Relaxed structures from a DFT study of gaseous BF(NH3); name: amminefluoroboron

They can include metastable forms and fragments. An ion may have rearranged or come apart. Learned potentials proposed many of the starting structures.

The neutral form of BF(NH3) (1 B, 1 F, 3 H and 1 N atoms, singlet), relaxed in ωB97X-D3(BJ):
6
pbc="F F F"
B -0.857 -1.727 0.673
F 0.277 -2.282 0.497
N 0.148 0.732 -0.237
H -0.753 1.022 -0.6
H 0.852 0.97 -0.926
H 0.331 1.284 0.593

The cation of BF(NH3) (1 B, 1 F, 3 H and 1 N atoms, charge +1, doublet), relaxed in ωB97X-D3(BJ):
6
pbc="F F F"
B -0.466 -0.945 0.468
F 0.376 -1.894 0.317
N -0.047 0.455 -0.106
H -0.823 0.898 -0.61
H 0.764 0.395 -0.734
H 0.196 1.092 0.664
